Relaxed structures from a DFT study of an adlayer of SiF on Si-terminated IrSi(011) (axes b < a < c)

They can include metastable forms and reference structures, such as a clean host or a free molecule. Learned potentials proposed many of the starting structures, and made any amorphous part.

A slab (FIr48Si49), relaxed in rev-vdW-DF2 with the first 48 atoms held:
98
Lattice="13.176 0 0 -5.5698 11.9409 0 0 0 25" pbc="T T F"
Si 6.923 2.416 6
Si -0.296 2.818 6
Si 2.237 5.401 6
Si 8.194 5.803 6
Si -2.449 8.386 6
Si 3.507 8.788 6
Si 6.04 11.371 6
Si -1.179 11.774 6
Ir 0.398 0.6 6.788
Ir 4.62 2.107 6.788
Ir 8.888 3.585 6.788
Ir -0.066 5.092 6.788
Ir 4.201 6.571 6.788
Ir 8.423 8.078 6.788
Ir -0.485 9.556 6.788
Ir 3.737 11.063 6.788
Ir 6.696 0.194 7.05
Ir 10.963 1.672 7.05
Ir 2.009 3.179 7.05
Ir 6.277 4.657 7.05
Ir -2.677 6.164 7.05
Ir 1.59 7.643 7.05
Ir 5.812 9.15 7.05
Ir -3.096 10.628 7.05
Si 2.703 0.961 7.837
Si 8.66 1.364 7.837
Si 11.193 3.947 7.837
Si 3.973 4.349 7.837
Si 6.506 6.932 7.837
Si -0.713 7.334 7.837
Si 1.82 9.917 7.837
Si 7.777 10.319 7.837
Si 12.434 0.724 8.916
Si 5.215 1.126 8.916
Si 7.747 3.709 8.916
Si 0.528 4.111 8.916
Si 3.061 6.694 8.916
Si 9.018 7.096 8.916
Si -1.625 9.68 8.916
Si 4.331 10.082 8.916
Ir 10.131 0.415 9.704
Ir 1.222 1.894 9.704
Ir 5.444 3.401 9.704
Ir 9.712 4.879 9.704
Ir 0.758 6.386 9.704
Ir 5.025 7.864 9.704
Ir -3.929 9.371 9.704
Ir 0.339 10.849 9.704
Ir 7.542 1.512 9.926
Ir -1.375 2.986 9.947
Ir 2.842 4.496 9.919
Ir 7.114 5.967 9.915
Ir -1.842 7.482 9.921
Ir -2.26 11.933 9.921
Ir 2.444 8.987 9.95
Ir 6.654 10.449 9.952
Si 3.518 2.276 10.746
Si 4.824 5.647 10.749
Si 7.339 8.228 10.745
Si 9.517 2.666 10.777
Si -1.176 5.274 10.761
Si 0.146 8.629 10.761
Si 2.633 11.243 10.792
Si -4.557 11.614 10.783
Si 5.315 11.517 11.738
Si 0.116 2.144 11.92
Si 6.167 2.519 11.886
Si 8.634 5.178 11.882
Si 1.473 5.527 11.882
Si 3.963 8.163 11.893
Si -3.197 8.507 11.872
Si -0.751 11.123 11.884
Ir 6.889 0.297 12.62
Ir 2.171 3.289 12.589
Ir 6.323 4.867 12.597
Ir -2.504 6.309 12.629
Ir 1.655 7.881 12.627
Ir -3.083 10.877 12.602
Ir 11.01 1.86 12.698
Ir 4.22 1.37 12.808
Ir 8.399 2.939 12.83
Ir -0.463 4.373 12.815
Ir 3.705 5.891 12.81
Ir 8.01 7.364 12.834
Ir -0.974 8.892 12.825
Ir 5.946 9.281 12.79
Ir 3.419 10.372 12.972
Ir 7.467 11.826 13.045
Si 4.435 3.656 13.401
Si 10.38 4.098 13.438
Si -0.237 6.655 13.423
Si 9.08 0.751 13.485
Si 1.884 1.105 13.473
Si 5.681 7.023 13.466
Si 8.317 9.601 13.454
Si 1.012 10.046 13.453
Si 5.468 11.095 14.274
F 5.395 11.055 15.881

A slab (FIr48Si49), relaxed in rev-vdW-DF2 with the first 48 atoms held:
98
Lattice="13.176 0 0 -5.5698 11.9409 0 0 0 25" pbc="T T F"
Si 6.923 2.416 6
Si -0.296 2.818 6
Si 2.237 5.401 6
Si 8.194 5.803 6
Si -2.449 8.386 6
Si 3.507 8.788 6
Si 6.04 11.371 6
Si -1.179 11.774 6
Ir 0.398 0.6 6.788
Ir 4.62 2.107 6.788
Ir 8.888 3.585 6.788
Ir -0.066 5.092 6.788
Ir 4.201 6.571 6.788
Ir 8.423 8.078 6.788
Ir -0.485 9.556 6.788
Ir 3.737 11.063 6.788
Ir 6.696 0.194 7.05
Ir 10.963 1.672 7.05
Ir 2.009 3.179 7.05
Ir 6.277 4.657 7.05
Ir -2.677 6.164 7.05
Ir 1.59 7.643 7.05
Ir 5.812 9.15 7.05
Ir -3.096 10.628 7.05
Si 2.703 0.961 7.837
Si 8.66 1.364 7.837
Si 11.193 3.947 7.837
Si 3.973 4.349 7.837
Si 6.506 6.932 7.837
Si -0.713 7.334 7.837
Si 1.82 9.917 7.837
Si 7.777 10.319 7.837
Si 12.434 0.724 8.916
Si 5.215 1.126 8.916
Si 7.747 3.709 8.916
Si 0.528 4.111 8.916
Si 3.061 6.694 8.916
Si 9.018 7.096 8.916
Si -1.625 9.68 8.916
Si 4.331 10.082 8.916
Ir 10.131 0.415 9.704
Ir 1.222 1.894 9.704
Ir 5.444 3.401 9.704
Ir 9.712 4.879 9.704
Ir 0.758 6.386 9.704
Ir 5.025 7.864 9.704
Ir -3.929 9.371 9.704
Ir 0.339 10.849 9.704
Ir 7.525 1.504 9.918
Ir -1.371 2.988 9.918
Ir 2.836 4.49 9.918
Ir 7.117 5.968 9.917
Ir -1.838 7.48 9.928
Ir 2.427 8.949 9.917
Ir 6.633 10.452 9.91
Ir -2.259 11.935 9.895
Si 3.509 2.275 10.737
Si 9.511 2.653 10.737
Si 4.822 5.642 10.743
Si -4.572 11.618 10.713
Si -1.183 5.261 10.763
Si 7.3 8.256 10.755
Si 0.117 8.636 10.766
Si 2.632 11.227 10.752
Si -3.248 8.449 11.841
Si 0.12 2.112 11.89
Si 6.147 2.506 11.884
Si 8.613 5.121 11.878
Si 1.445 5.485 11.884
Si 3.917 8.126 11.89
Si -0.73 11.081 11.865
Si 5.277 11.432 11.896
Ir -3.004 10.799 12.51
Ir 6.851 0.285 12.608
Ir 10.998 1.838 12.569
Ir 2.156 3.262 12.598
Ir 6.292 4.844 12.591
Ir -2.523 6.251 12.622
Ir 1.562 7.852 12.565
Ir 5.977 9.226 12.633
Ir 4.208 1.345 12.784
Ir 8.385 2.874 12.797
Ir -0.482 4.322 12.82
Ir 3.674 5.875 12.79
Ir 8.012 7.303 12.765
Ir 3.311 10.303 12.817
Ir 7.529 11.767 12.801
Ir -1.032 8.841 13.082
Si 9.118 0.644 13.415
Si 1.87 1.03 13.405
Si 4.413 3.628 13.397
Si 10.358 4.029 13.424
Si 5.665 7.024 13.426
Si -0.271 6.596 13.454
Si 0.99 10.028 13.476
Si 8.238 9.55 13.653
Si -2.731 9.609 14.586
F -2.358 10.388 15.954

A slab (FIr48Si49), relaxed in rev-vdW-DF2 with the first 48 atoms held:
98
Lattice="13.176 0 0 -5.5698 11.9409 0 0 0 25" pbc="T T F"
Si 6.923 2.416 6
Si -0.296 2.818 6
Si 2.237 5.401 6
Si 8.194 5.803 6
Si -2.449 8.386 6
Si 3.507 8.788 6
Si 6.04 11.371 6
Si -1.179 11.774 6
Ir 0.398 0.6 6.788
Ir 4.62 2.107 6.788
Ir 8.888 3.585 6.788
Ir -0.066 5.092 6.788
Ir 4.201 6.571 6.788
Ir 8.423 8.078 6.788
Ir -0.485 9.556 6.788
Ir 3.737 11.063 6.788
Ir 6.696 0.194 7.05
Ir 10.963 1.672 7.05
Ir 2.009 3.179 7.05
Ir 6.277 4.657 7.05
Ir -2.677 6.164 7.05
Ir 1.59 7.643 7.05
Ir 5.812 9.15 7.05
Ir -3.096 10.628 7.05
Si 2.703 0.961 7.837
Si 8.66 1.364 7.837
Si 11.193 3.947 7.837
Si 3.973 4.349 7.837
Si 6.506 6.932 7.837
Si -0.713 7.334 7.837
Si 1.82 9.917 7.837
Si 7.777 10.319 7.837
Si 12.434 0.724 8.916
Si 5.215 1.126 8.916
Si 7.747 3.709 8.916
Si 0.528 4.111 8.916
Si 3.061 6.694 8.916
Si 9.018 7.096 8.916
Si -1.625 9.68 8.916
Si 4.331 10.082 8.916
Ir 10.131 0.415 9.704
Ir 1.222 1.894 9.704
Ir 5.444 3.401 9.704
Ir 9.712 4.879 9.704
Ir 0.758 6.386 9.704
Ir 5.025 7.864 9.704
Ir -3.929 9.371 9.704
Ir 0.339 10.849 9.704
Ir 3.314 0.001 9.922
Ir 7.526 1.504 9.921
Ir -1.372 2.984 9.919
Ir 7.114 5.981 9.926
Ir -1.844 7.477 9.915
Ir 6.649 10.464 9.948
Ir 2.866 4.521 9.95
Ir 2.412 8.954 9.952
Si 9.507 2.658 10.746
Si -1.167 5.267 10.749
Si 0.11 8.637 10.745
Si 3.513 2.287 10.761
Si 4.831 5.646 10.793
Si 7.324 8.259 10.777
Si 2.638 11.228 10.783
Si -4.538 11.611 10.761
Si 3.946 8.192 11.737
Si 0.141 2.178 11.882
Si 6.153 2.529 11.884
Si 8.607 5.161 11.887
Si 1.477 5.549 11.893
Si -3.203 8.521 11.882
Si -0.753 11.147 11.872
Si 5.256 11.459 11.92
Ir 6.916 0.311 12.602
Ir 10.994 1.865 12.589
Ir 2.198 3.339 12.627
Ir 6.288 4.876 12.621
Ir -2.507 6.295 12.598
Ir -3.038 10.846 12.63
Ir 5.962 9.271 12.699
Ir 4.225 1.384 12.825
Ir 8.389 2.911 12.808
Ir -0.472 4.355 12.809
Ir 8.044 7.361 12.831
Ir 1.652 7.819 12.79
Ir -0.957 8.879 12.834
Ir 7.52 11.877 12.815
Ir 3.71 5.99 12.972
Ir 3.316 10.273 13.043
Si 1.886 1.105 13.423
Si 10.37 4.072 13.401
Si 8.257 9.646 13.438
Si 9.136 0.681 13.473
Si 4.431 3.671 13.454
Si -0.281 6.625 13.466
Si 5.774 7.053 13.485
Si 0.94 10.103 13.454
Si 3.5 8.154 14.274
F 3.49 8.073 15.881

A slab (FIr48Si49), relaxed in rev-vdW-DF2 with the first 48 atoms held:
98
Lattice="13.176 0 0 -5.5698 11.9409 0 0 0 25" pbc="T T F"
Si 6.923 2.416 6
Si -0.296 2.818 6
Si 2.237 5.401 6
Si 8.194 5.803 6
Si -2.449 8.386 6
Si 3.507 8.788 6
Si 6.04 11.371 6
Si -1.179 11.774 6
Ir 0.398 0.6 6.788
Ir 4.62 2.107 6.788
Ir 8.888 3.585 6.788
Ir -0.066 5.092 6.788
Ir 4.201 6.571 6.788
Ir 8.423 8.078 6.788
Ir -0.485 9.556 6.788
Ir 3.737 11.063 6.788
Ir 6.696 0.194 7.05
Ir 10.963 1.672 7.05
Ir 2.009 3.179 7.05
Ir 6.277 4.657 7.05
Ir -2.677 6.164 7.05
Ir 1.59 7.643 7.05
Ir 5.812 9.15 7.05
Ir -3.096 10.628 7.05
Si 2.703 0.961 7.837
Si 8.66 1.364 7.837
Si 11.193 3.947 7.837
Si 3.973 4.349 7.837
Si 6.506 6.932 7.837
Si -0.713 7.334 7.837
Si 1.82 9.917 7.837
Si 7.777 10.319 7.837
Si 12.434 0.724 8.916
Si 5.215 1.126 8.916
Si 7.747 3.709 8.916
Si 0.528 4.111 8.916
Si 3.061 6.694 8.916
Si 9.018 7.096 8.916
Si -1.625 9.68 8.916
Si 4.331 10.082 8.916
Ir 10.131 0.415 9.704
Ir 1.222 1.894 9.704
Ir 5.444 3.401 9.704
Ir 9.712 4.879 9.704
Ir 0.758 6.386 9.704
Ir 5.025 7.864 9.704
Ir -3.929 9.371 9.704
Ir 0.339 10.849 9.704
Ir 3.311 0.011 9.925
Ir 7.529 1.507 9.915
Ir 2.846 4.495 9.948
Ir 7.118 5.971 9.922
Ir -1.847 7.474 9.921
Ir 2.431 8.955 9.92
Ir -1.391 2.984 9.953
Ir 6.67 10.492 9.95
Si 9.483 2.667 10.746
Si 0.135 8.629 10.747
Si 3.522 2.289 10.777
Si -1.165 5.258 10.783
Si 4.835 5.641 10.762
Si 7.317 8.258 10.761
Si 2.637 11.238 10.75
Si -4.541 11.617 10.793
Si 0.144 2.224 11.738
Si 6.173 2.553 11.882
Si 8.622 5.179 11.872
Si 1.455 5.492 11.919
Si 3.946 8.152 11.883
Si -3.218 8.502 11.884
Si -0.764 11.134 11.887
Si 5.283 11.524 11.893
Ir 6.869 0.328 12.599
Ir 6.336 4.879 12.63
Ir -2.455 6.285 12.603
Ir 1.623 7.838 12.591
Ir 6.003 9.312 12.627
Ir -3.082 10.849 12.622
Ir 2.161 3.303 12.699
Ir 4.244 1.394 12.832
Ir 11.028 1.853 12.794
Ir 8.418 2.912 12.835
Ir 3.719 5.91 12.816
Ir 8.03 7.357 12.825
Ir -0.982 8.885 12.81
Ir 3.334 10.329 12.81
Ir 13.085 0.023 12.973
Ir -0.484 4.306 13.043
Si 4.456 3.679 13.438
Si 5.691 7.079 13.423
Si 1 10.045 13.401
Si 9.094 0.658 13.468
Si 1.974 1.085 13.484
Si 10.315 4.136 13.455
Si -0.235 6.655 13.473
Si 8.236 9.645 13.453
Si -0.298 2.189 14.275
F -0.304 2.11 15.881

A slab (FIr48Si49), relaxed in rev-vdW-DF2 with the first 48 atoms held:
98
Lattice="13.176 0 0 -5.5698 11.9409 0 0 0 25" pbc="T T F"
Si 6.923 2.416 6
Si -0.296 2.818 6
Si 2.237 5.401 6
Si 8.194 5.803 6
Si -2.449 8.386 6
Si 3.507 8.788 6
Si 6.04 11.371 6
Si -1.179 11.774 6
Ir 0.398 0.6 6.788
Ir 4.62 2.107 6.788
Ir 8.888 3.585 6.788
Ir -0.066 5.092 6.788
Ir 4.201 6.571 6.788
Ir 8.423 8.078 6.788
Ir -0.485 9.556 6.788
Ir 3.737 11.063 6.788
Ir 6.696 0.194 7.05
Ir 10.963 1.672 7.05
Ir 2.009 3.179 7.05
Ir 6.277 4.657 7.05
Ir -2.677 6.164 7.05
Ir 1.59 7.643 7.05
Ir 5.812 9.15 7.05
Ir -3.096 10.628 7.05
Si 2.703 0.961 7.837
Si 8.66 1.364 7.837
Si 11.193 3.947 7.837
Si 3.973 4.349 7.837
Si 6.506 6.932 7.837
Si -0.713 7.334 7.837
Si 1.82 9.917 7.837
Si 7.777 10.319 7.837
Si 12.434 0.724 8.916
Si 5.215 1.126 8.916
Si 7.747 3.709 8.916
Si 0.528 4.111 8.916
Si 3.061 6.694 8.916
Si 9.018 7.096 8.916
Si -1.625 9.68 8.916
Si 4.331 10.082 8.916
Ir 10.131 0.415 9.704
Ir 1.222 1.894 9.704
Ir 5.444 3.401 9.704
Ir 9.712 4.879 9.704
Ir 0.758 6.386 9.704
Ir 5.025 7.864 9.704
Ir -3.929 9.371 9.704
Ir 0.339 10.849 9.704
Ir 7.53 1.513 9.949
Ir -1.371 2.977 9.908
Ir 2.839 4.491 9.914
Ir 7.11 5.956 9.916
Ir -1.848 7.474 9.917
Ir 2.427 8.955 9.923
Ir 6.637 10.455 9.905
Ir -2.261 11.934 9.92
Si 3.501 2.275 10.737
Si 9.534 2.635 10.704
Si -1.177 5.257 10.734
Si 7.318 8.237 10.735
Si 0.132 8.622 10.743
Si 2.651 11.233 10.742
Si -4.564 11.607 10.734
Si 4.819 5.636 10.753
Si 6.1 2.503 11.835
Si 0.096 2.124 11.866
Si 8.564 5.095 11.891
Si 1.436 5.467 11.882
Si 3.891 8.095 11.881
Si -3.252 8.444 11.882
Si -0.818 11.075 11.87
Si 5.216 11.431 11.856
Ir 10.951 1.823 12.537
Ir 6.75 0.246 12.592
Ir 2.135 3.256 12.584
Ir 6.271 4.821 12.621
Ir -2.557 6.215 12.573
Ir 1.586 7.802 12.596
Ir 5.945 9.226 12.566
Ir -3.111 10.79 12.581
Ir 4.168 1.35 12.805
Ir 8.344 2.828 12.808
Ir -0.519 4.307 12.787
Ir 3.668 5.857 12.806
Ir 7.983 7.302 12.797
Ir -1.019 8.831 12.795
Ir 3.298 10.294 12.79
Ir 7.462 11.824 12.787
Si 1.832 1.042 13.418
Si 4.381 3.622 13.422
Si 10.326 3.988 13.447
Si -0.3 6.583 13.397
Si 5.647 7.02 13.421
Si 8.194 9.583 13.409
Si 0.97 9.98 13.427
Si 9.412 0.494 13.8
Si 7.346 1.473 14.464
F 6.625 1.697 15.879

A slab (F4Ir48Si52), relaxed in rev-vdW-DF2 with the first 48 atoms held:
104
Lattice="13.176 0 0 -5.5698 11.9409 0 0 0 25" pbc="T T F"
Si 6.923 2.416 6
Si -0.296 2.818 6
Si 2.237 5.401 6
Si 8.194 5.803 6
Si -2.449 8.386 6
Si 3.507 8.788 6
Si 6.04 11.371 6
Si -1.179 11.774 6
Ir 0.398 0.6 6.788
Ir 4.62 2.107 6.788
Ir 8.888 3.585 6.788
Ir -0.066 5.092 6.788
Ir 4.201 6.571 6.788
Ir 8.423 8.078 6.788
Ir -0.485 9.556 6.788
Ir 3.737 11.063 6.788
Ir 6.696 0.194 7.05
Ir 10.963 1.672 7.05
Ir 2.009 3.179 7.05
Ir 6.277 4.657 7.05
Ir -2.677 6.164 7.05
Ir 1.59 7.643 7.05
Ir 5.812 9.15 7.05
Ir -3.096 10.628 7.05
Si 2.703 0.961 7.837
Si 8.66 1.364 7.837
Si 11.193 3.947 7.837
Si 3.973 4.349 7.837
Si 6.506 6.932 7.837
Si -0.713 7.334 7.837
Si 1.82 9.917 7.837
Si 7.777 10.319 7.837
Si 12.434 0.724 8.916
Si 5.215 1.126 8.916
Si 7.747 3.709 8.916
Si 0.528 4.111 8.916
Si 3.061 6.694 8.916
Si 9.018 7.096 8.916
Si -1.625 9.68 8.916
Si 4.331 10.082 8.916
Ir 10.131 0.415 9.704
Ir 1.222 1.894 9.704
Ir 5.444 3.401 9.704
Ir 9.712 4.879 9.704
Ir 0.758 6.386 9.704
Ir 5.025 7.864 9.704
Ir -3.929 9.371 9.704
Ir 0.339 10.849 9.704
Ir -1.375 2.97 9.911
Ir 2.831 4.488 9.907
Ir 2.429 8.94 9.911
Ir 6.634 10.458 9.907
Ir 3.316 0.022 10.037
Ir 7.544 1.505 10.022
Ir 7.12 5.992 10.037
Ir -1.829 7.475 10.022
Si 3.485 2.317 10.714
Si 9.545 2.648 10.716
Si -1.151 5.233 10.722
Si 4.797 5.648 10.728
Si 7.288 8.287 10.715
Si 0.172 8.619 10.716
Si 2.653 11.204 10.722
Si -4.577 11.619 10.727
Si 6.087 2.447 11.799
Si -3.286 8.417 11.799
Si 0.091 2.092 11.876
Si 8.602 5.046 11.863
Si 1.441 5.427 11.869
Si 3.894 8.062 11.876
Si -0.771 11.016 11.862
Si 5.244 11.398 11.869
Ir 10.948 1.803 12.573
Ir 2.13 3.211 12.596
Ir 1.575 7.773 12.572
Ir 5.933 9.182 12.598
Ir 4.132 1.232 12.821
Ir -0.541 4.295 12.795
Ir 6.303 4.714 12.775
Ir 3.69 5.811 12.802
Ir 7.936 7.203 12.824
Ir 3.262 10.265 12.795
Ir -3.07 10.686 12.77
Ir 7.493 11.782 12.802
Ir 6.743 0.229 12.863
Ir 8.327 2.776 12.917
Ir -2.63 6.2 12.865
Ir -1.046 8.746 12.914
Si 9.141 0.55 13.448
Si 4.313 3.579 13.448
Si -0.232 6.52 13.448
Si 8.117 9.551 13.447
Si 1.802 1.029 13.495
Si 10.337 3.932 13.488
Si 5.606 6.999 13.496
Si 0.964 9.902 13.486
Si 5.678 1.343 14.653
Si 6.84 3.435 14.673
Si 9.487 7.322 14.655
Si -2.528 9.414 14.67
F 5.365 0.666 16.08
F 7.239 4.053 16.104
F 9.178 6.652 16.086
F -2.124 10.04 16.095

A slab (F4Ir48Si52), relaxed in rev-vdW-DF2 with the first 48 atoms held:
104
Lattice="13.176 0 0 -5.5698 11.9409 0 0 0 25" pbc="T T F"
Si 6.923 2.416 6
Si -0.296 2.818 6
Si 2.237 5.401 6
Si 8.194 5.803 6
Si -2.449 8.386 6
Si 3.507 8.788 6
Si 6.04 11.371 6
Si -1.179 11.774 6
Ir 0.398 0.6 6.788
Ir 4.62 2.107 6.788
Ir 8.888 3.585 6.788
Ir -0.066 5.092 6.788
Ir 4.201 6.571 6.788
Ir 8.423 8.078 6.788
Ir -0.485 9.556 6.788
Ir 3.737 11.063 6.788
Ir 6.696 0.194 7.05
Ir 10.963 1.672 7.05
Ir 2.009 3.179 7.05
Ir 6.277 4.657 7.05
Ir -2.677 6.164 7.05
Ir 1.59 7.643 7.05
Ir 5.812 9.15 7.05
Ir -3.096 10.628 7.05
Si 2.703 0.961 7.837
Si 8.66 1.364 7.837
Si 11.193 3.947 7.837
Si 3.973 4.349 7.837
Si 6.506 6.932 7.837
Si -0.713 7.334 7.837
Si 1.82 9.917 7.837
Si 7.777 10.319 7.837
Si 12.434 0.724 8.916
Si 5.215 1.126 8.916
Si 7.747 3.709 8.916
Si 0.528 4.111 8.916
Si 3.061 6.694 8.916
Si 9.018 7.096 8.916
Si -1.625 9.68 8.916
Si 4.331 10.082 8.916
Ir 10.131 0.415 9.704
Ir 1.222 1.894 9.704
Ir 5.444 3.401 9.704
Ir 9.712 4.879 9.704
Ir 0.758 6.386 9.704
Ir 5.025 7.864 9.704
Ir -3.929 9.371 9.704
Ir 0.339 10.849 9.704
Ir 7.542 1.519 9.949
Ir -1.366 2.993 9.929
Ir 2.437 8.957 9.914
Ir 6.638 10.465 9.916
Ir 2.839 4.475 9.97
Ir 7.137 6.01 9.966
Ir -1.823 7.471 10.011
Ir -2.271 11.927 9.972
Si 3.493 2.277 10.746
Si 4.804 5.654 10.74
Si 7.303 8.278 10.708
Si 0.159 8.644 10.726
Si -4.568 11.627 10.72
Si 9.508 2.659 10.756
Si -1.178 5.248 10.764
Si 2.619 11.233 10.756
Si 6.085 2.446 11.834
Si 1.426 5.453 11.765
Si -3.232 8.416 11.805
Si 0.159 2.143 11.891
Si 8.668 5.065 11.865
Si 3.898 8.016 11.893
Si -0.779 11.06 11.874
Si 5.249 11.41 11.885
Ir 6.328 4.8 12.511
Ir 1.591 7.814 12.512
Ir 6.81 0.242 12.624
Ir 10.953 1.829 12.556
Ir 5.94 9.153 12.57
Ir -3.051 10.717 12.749
Ir 4.134 1.317 12.758
Ir -0.506 4.302 12.832
Ir 7.975 7.218 12.841
Ir 3.305 10.255 12.796
Ir 7.501 11.801 12.783
Ir 2.096 3.286 12.903
Ir 3.647 5.737 12.949
Ir -2.577 6.218 12.917
Ir 8.328 2.825 13.034
Ir -1.013 8.762 12.966
Si 9.095 0.581 13.425
Si 8.127 9.566 13.408
Si 1.827 1.028 13.515
Si 10.362 3.953 13.536
Si 5.616 6.951 13.495
Si 0.982 9.975 13.452
Si -0.152 6.558 13.636
Si 4.494 3.508 13.694
Si 1.673 5.121 14.429
Si 6.687 3.589 14.589
Si 9.519 7.37 14.676
Si -2.519 9.469 14.673
F 7.058 4.355 15.959
F 1.813 4.838 16.012
F 9.17 6.725 16.108
F -2.12 10.125 16.087

A slab (F8Ir48Si56), relaxed in rev-vdW-DF2 with the first 48 atoms held:
112
Lattice="13.176 0 0 -5.5698 11.9409 0 0 0 25" pbc="T T F"
Si 6.923 2.416 6
Si -0.296 2.818 6
Si 2.237 5.401 6
Si 8.194 5.803 6
Si -2.449 8.386 6
Si 3.507 8.788 6
Si 6.04 11.371 6
Si -1.179 11.774 6
Ir 0.398 0.6 6.788
Ir 4.62 2.107 6.788
Ir 8.888 3.585 6.788
Ir -0.066 5.092 6.788
Ir 4.201 6.571 6.788
Ir 8.423 8.078 6.788
Ir -0.485 9.556 6.788
Ir 3.737 11.063 6.788
Ir 6.696 0.194 7.05
Ir 10.963 1.672 7.05
Ir 2.009 3.179 7.05
Ir 6.277 4.657 7.05
Ir -2.677 6.164 7.05
Ir 1.59 7.643 7.05
Ir 5.812 9.15 7.05
Ir -3.096 10.628 7.05
Si 2.703 0.961 7.837
Si 8.66 1.364 7.837
Si 11.193 3.947 7.837
Si 3.973 4.349 7.837
Si 6.506 6.932 7.837
Si -0.713 7.334 7.837
Si 1.82 9.917 7.837
Si 7.777 10.319 7.837
Si 12.434 0.724 8.916
Si 5.215 1.126 8.916
Si 7.747 3.709 8.916
Si 0.528 4.111 8.916
Si 3.061 6.694 8.916
Si 9.018 7.096 8.916
Si -1.625 9.68 8.916
Si 4.331 10.082 8.916
Ir 10.131 0.415 9.704
Ir 1.222 1.894 9.704
Ir 5.444 3.401 9.704
Ir 9.712 4.879 9.704
Ir 0.758 6.386 9.704
Ir 5.025 7.864 9.704
Ir -3.929 9.371 9.704
Ir 0.339 10.849 9.704
Ir 3.312 0.016 10.02
Ir 7.537 1.498 9.988
Ir -1.374 3.002 10.02
Ir 2.851 4.483 9.989
Ir 7.116 5.987 10.02
Ir -1.836 7.468 9.988
Ir 2.429 8.972 10.02
Ir 6.654 10.454 9.989
Si 3.52 2.295 10.714
Si -1.166 5.281 10.715
Si 7.323 8.266 10.714
Si 2.637 11.251 10.714
Si 9.516 2.65 10.772
Si 4.83 5.636 10.772
Si 0.143 8.621 10.772
Si -4.543 11.606 10.772
Si 6.154 2.51 11.795
Si 1.468 5.495 11.795
Si -3.219 8.48 11.795
Si 5.27 11.465 11.795
Si 0.164 2.097 11.858
Si 8.654 5.082 11.858
Si 3.967 8.067 11.858
Si -0.718 11.052 11.858
Ir 6.78 0.308 12.849
Ir 4.135 1.281 12.845
Ir 11.058 1.755 12.795
Ir 2.093 3.293 12.849
Ir -0.551 4.267 12.845
Ir 6.371 4.74 12.794
Ir -2.593 6.279 12.849
Ir 7.938 7.251 12.845
Ir 1.685 7.725 12.795
Ir 5.896 9.263 12.85
Ir 3.252 10.237 12.845
Ir -3.002 10.71 12.794
Ir 8.447 2.861 13.047
Ir 3.76 5.845 13.046
Ir -0.926 8.831 13.047
Ir 7.563 11.815 13.046
Si 9.102 0.595 13.492
Si 4.416 3.579 13.493
Si -0.271 6.565 13.493
Si 8.219 9.55 13.493
Si 1.895 1.038 13.62
Si 10.385 4.024 13.621
Si 5.698 7.008 13.62
Si 1.012 9.994 13.621
Si 11.555 0.505 14.739
Si 5.712 1.384 14.671
Si 6.868 3.49 14.739
Si 1.027 4.369 14.671
Si 2.182 6.475 14.739
Si 9.515 7.355 14.671
Si -2.504 9.461 14.738
Si 4.829 10.339 14.671
F 5.409 0.711 16.101
F 0.724 3.696 16.102
F 9.212 6.682 16.102
F 4.526 9.666 16.102
F 11.809 1.169 16.181
F 7.121 4.154 16.181
F 2.436 7.138 16.181
F -2.252 10.124 16.181
